Relaxed surfaces of KP4Al3Sn (R3m)

Miller indices refer to the conventional cell with roughly a = 3.9 Å, c = 47.5 Å. A slab's termination, or an adsorbate's site, needn't be the most stable one. Unless it was free, the lattice is the bulk crystal's, which may come from another functional.

A (0001) slab (6 Al, 2 K, 8 P and 2 Sn atoms), relaxed in r2SCAN+rVV10 with the first 8 atoms held:
18
Lattice="3.8857 0 0 0 6.7302 0 0 0 31.3856" pbc="T T F"
P 0 2.243 13.279
P 1.943 5.608 13.279
Al 1.943 1.122 13.997
Al 0 4.487 13.997
P 1.943 1.122 16.414
P 0 4.487 16.414
Al 0 0 17.145
Al 1.943 3.365 17.145
K 0 0.043 7.992
P 0 4.481 10.026
P 1.943 1.127 10.091
Al 0 2.272 10.845
Al 1.943 5.578 10.858
Sn 1.943 3.392 19.888
Sn 0 6.703 19.885
P 1.943 1.112 21.097
P 0 4.499 21.161
K 0 2.194 23.245

A (11-20) slab (18 Al, 6 K, 24 P and 6 Sn atoms), relaxed in r2SCAN+rVV10:
54
Lattice="6.7302 0 0 2.2434 15.8256 0 0 0 25.2742" pbc="T T F"
K 0.306 0.421 7.135
P 4.346 8.613 7.567
P 4.565 2.304 7.707
P 2.163 5.496 7.652
P 4.373 13.412 7.686
Al 4.186 6.384 8.226
Sn 6.345 12.077 8.152
Al 2.674 3.351 8.366
Al 6.296 9.391 8.411
Al 3.421 9.356 9.616
Sn 3.397 12.082 9.601
K 5.671 15.765 9.555
P 1.145 2.239 9.733
Al 5.603 3.017 9.681
Al 1.174 6.125 9.679
P 7.903 13.356 9.672
P 5.647 5.44 9.756
P 7.921 8.538 9.794
P 4.508 8.612 11.616
P 4.507 13.28 11.637
K 2.291 15.745 11.625
P 4.514 2.203 11.652
Al 2.28 3.016 11.71
P 2.279 5.44 11.659
Al 4.518 6.191 11.698
Al 6.764 9.347 11.712
Sn 6.766 12.088 11.652
P 1.149 2.203 13.622
Al 5.645 3.016 13.564
P 5.644 5.44 13.615
Al 1.153 6.191 13.576
Al 3.399 9.347 13.562
Sn 3.401 12.088 13.622
P 7.872 13.28 13.637
K 5.656 15.745 13.649
P 7.874 8.612 13.658
P 4.51 2.239 15.541
P 2.282 5.44 15.519
P 4.556 8.538 15.481
Al 2.238 3.017 15.594
Al 4.54 6.125 15.595
P 4.538 13.356 15.602
Al 6.786 9.356 15.658
Sn 6.762 12.082 15.673
K 2.306 15.765 15.719
Al 6.039 3.351 16.908
Al 2.931 9.391 16.864
Al 7.551 6.384 17.048
Sn 2.98 12.077 17.122
P 1.2 2.304 17.567
P 5.529 5.496 17.622
P 7.739 13.412 17.589
P 7.711 8.613 17.707
K 3.671 0.421 18.139

A (11-20) slab (18 Al, 6 K, 24 P and 6 Sn atoms), relaxed in r2SCAN+rVV10:
54
Lattice="6.7302 0 0 2.2434 15.8256 0 0 0 25.2742" pbc="T T F"
K 0.262 0.347 7.177
P 4.349 8.619 7.567
P 4.559 2.3 7.721
P 2.168 5.501 7.653
P 4.378 13.411 7.68
Sn 6.369 12.083 8.116
Al 4.19 6.396 8.228
Al 2.665 3.357 8.372
Al 6.298 9.409 8.407
Al 3.424 9.364 9.617
Sn 3.407 12.087 9.598
K 5.667 15.753 9.564
P 1.142 2.234 9.732
Al 5.605 3.021 9.693
Al 1.176 6.137 9.679
P 7.905 13.354 9.668
P 5.649 5.442 9.756
P 7.923 8.547 9.789
P 4.51 8.615 11.617
Sn 6.769 12.09 11.647
P 4.507 13.279 11.64
K 2.289 15.734 11.627
P 4.512 2.2 11.657
Al 2.278 3.02 11.708
P 2.279 5.442 11.659
Al 4.519 6.197 11.699
Al 6.767 9.351 11.711
P 1.147 2.2 13.617
Al 5.643 3.02 13.566
P 5.644 5.442 13.616
Al 1.154 6.197 13.576
Al 3.402 9.351 13.564
Sn 3.404 12.09 13.627
P 7.872 13.279 13.634
K 5.654 15.734 13.647
P 7.875 8.615 13.657
P 4.507 2.234 15.542
P 2.284 5.442 15.519
P 4.558 8.547 15.485
Al 2.24 3.021 15.581
Al 4.541 6.137 15.595
P 4.54 13.354 15.606
Al 6.789 9.364 15.658
Sn 6.772 12.087 15.676
K 2.302 15.753 15.71
Al 6.03 3.357 16.902
Al 2.933 9.409 16.867
Al 7.555 6.396 17.046
Sn 3.004 12.083 17.158
P 1.194 2.3 17.553
P 5.533 5.501 17.622
P 7.743 13.411 17.594
P 7.714 8.619 17.707
K 3.627 0.347 18.098

A (0001) slab (3 Al, 1 K, 4 P and 1 Sn atoms), relaxed in r2SCAN+rVV10 with the first 3 atoms held:
9
Lattice="3.8857 0 0 -1.9428 3.3651 0 0 0 28.8958" pbc="T T F"
P 0 2.243 13.279
Al 1.943 1.122 13.997
P 1.943 1.122 16.414
K 0 0 7.861
P 1.943 1.122 10.041
Al 0 2.243 10.895
Al 0 0 17.175
Sn 0 0 19.89
P 1.943 1.122 21.042

A (11-23) slab (18 Al, 6 K, 24 P and 6 Sn atoms), relaxed in r2SCAN+rVV10 with the first 20 atoms held:
54
Lattice="6.7302 0 0 -1.1217 15.9444 0 0 0 26.8268" pbc="T T F"
P 1.122 13.001 11.333
K 5.608 15.472 11.637
P 4.487 1.789 11.914
Al 2.243 2.59 12.013
P 2.243 4.986 12.307
Al 4.487 5.699 12.394
P 4.487 8.098 12.689
Al 0 8.823 12.778
Sn 0 11.537 13.111
P 4.487 12.764 13.262
K 2.243 15.236 13.565
P 1.122 1.552 13.843
Al 5.608 2.353 13.941
P 5.608 4.749 14.235
Al 1.122 5.462 14.323
P 1.122 7.861 14.617
Al 3.365 8.587 14.706
Sn 3.365 11.3 15.039
P 1.122 12.528 15.19
K 5.608 14.999 15.493
K 0.015 0.338 7.412
P 4.492 2.289 7.997
P 2.135 5.509 8.326
P 4.32 8.621 8.641
Al 2.614 3.283 8.748
Al 4.156 6.33 9
P 4.447 13.394 9.314
Al -0.44 9.299 9.53
Sn -0.311 11.967 9.539
K 2.247 15.688 9.62
P 1.093 2.012 9.974
Al 5.549 2.798 10.028
P 5.626 5.195 10.383
Al 1.151 5.905 10.415
P 1.187 8.286 10.796
Al 3.429 9.12 10.782
Sn 3.419 11.854 11.067
P 4.463 1.317 15.775
Al 2.199 2.095 15.903
P 2.258 4.502 16.156
Al 4.516 5.182 16.292
P 4.545 7.581 16.503
Al 0.049 8.4 16.7
Sn 0.001 11.114 17.053
P 4.498 12.369 17.136
Al 5.989 2.269 17.252
P 1.134 1.114 17.737
Al 0.789 5.272 17.771
Al 2.919 8.268 17.97
P 5.5 4.31 18.231
K 2.495 15.154 18.245
Sn 2.952 10.923 18.473
P 0.947 7.412 18.666
P 1.051 12.295 19.024

A (11-23) slab (18 Al, 6 K, 24 P and 6 Sn atoms), relaxed in r2SCAN+rVV10 with the first 20 atoms held:
54
Lattice="6.7302 0 0 -1.1217 15.9444 0 0 0 26.8268" pbc="T T F"
P 1.122 13.001 11.333
K 5.608 15.472 11.637
P 4.487 1.789 11.914
Al 2.243 2.59 12.013
P 2.243 4.986 12.307
Al 4.487 5.699 12.394
P 4.487 8.098 12.689
Al 0 8.823 12.778
Sn 0 11.537 13.111
P 4.487 12.764 13.262
K 2.243 15.236 13.565
P 1.122 1.552 13.843
Al 5.608 2.353 13.941
P 5.608 4.749 14.235
Al 1.122 5.462 14.323
P 1.122 7.861 14.617
Al 3.365 8.587 14.706
Sn 3.365 11.3 15.039
P 1.122 12.528 15.19
K 5.608 14.999 15.493
K -0.018 0.261 7.451
P 4.49 2.28 8.009
P 2.14 5.513 8.327
P 4.323 8.63 8.643
Al 2.609 3.287 8.749
Al 4.16 6.342 9.002
P 4.441 13.394 9.305
Al -0.442 9.327 9.532
Sn -0.289 11.992 9.503
K 2.237 15.676 9.63
P 1.094 2.009 9.972
Al 5.555 2.803 10.036
P 5.629 5.199 10.381
Al 1.153 5.915 10.416
P 1.184 8.295 10.792
Al 3.428 9.126 10.783
Sn 3.423 11.86 11.062
P 4.464 1.315 15.776
Al 2.203 2.1 15.898
P 2.261 4.504 16.158
Al 4.518 5.187 16.293
P 4.546 7.583 16.504
Al 0.051 8.403 16.701
Sn 0.005 11.116 17.058
P 4.499 12.367 17.135
Al 5.986 2.272 17.252
P 1.136 1.116 17.733
Al 0.79 5.277 17.772
Al 2.921 8.275 17.972
P 5.502 4.311 18.231
K 2.488 15.127 18.231
Sn 2.958 10.923 18.484
P 0.949 7.414 18.666
P 1.049 12.283 19.039

A (11-26) slab (18 Al, 6 K, 24 P and 6 Sn atoms), relaxed in r2SCAN+rVV10 with the first 22 atoms held:
54
Lattice="6.7302 0 0 2.2434 16.2957 0 0 0 27.6307" pbc="T T F"
P 4.487 0.361 11.554
Al 2.243 1.144 11.746
Sn 3.365 10.361 12.009
P 2.243 3.489 12.322
P 7.852 11.563 12.304
Al 4.487 4.186 12.493
K 5.608 13.981 12.897
P 4.487 6.533 13.069
Al 6.73 7.243 13.244
P 3.365 16.193 13.44
Al 5.608 0.681 13.633
Sn 6.73 9.898 13.895
P 5.608 3.025 14.208
P 4.487 11.099 14.19
Al 1.122 3.723 14.38
K 2.243 13.517 14.784
P 1.122 6.07 14.956
Al 3.365 6.78 15.13
P 6.73 15.73 15.327
Al 2.243 0.217 15.52
Sn 3.365 9.435 15.782
P 7.852 10.636 16.077
P 4.5 1.294 7.793
P 2.132 4.49 8.421
Al 2.596 2.224 8.608
K 5.412 14.854 8.666
P 4.307 7.545 9.12
Al 4.148 5.226 9.199
P 1.109 0.808 9.683
Al 5.584 1.594 9.832
Al 6.284 8.108 10.075
P 5.625 3.938 10.436
Sn 6.405 10.753 10.396
P 4.373 12.107 10.431
Al 1.152 4.619 10.546
K 2.203 14.431 10.904
P 1.171 6.933 11.209
Al 3.41 7.739 11.301
P 2.273 2.558 16.09
Al 4.532 3.217 16.309
P 4.543 5.579 16.808
K 5.706 13.07 16.814
Al 6.028 0.156 16.924
Al 6.782 6.363 17.089
P 3.437 15.251 17.254
Al 0.805 3.13 17.785
Sn 6.748 9.014 17.77
P 4.506 10.244 17.979
P 5.531 2.086 18.109
Al 2.919 6.118 18.343
P 0.954 5.152 18.923
K 2.573 12.737 19.109
Sn 2.966 8.677 19.2
P 7.758 9.965 19.881
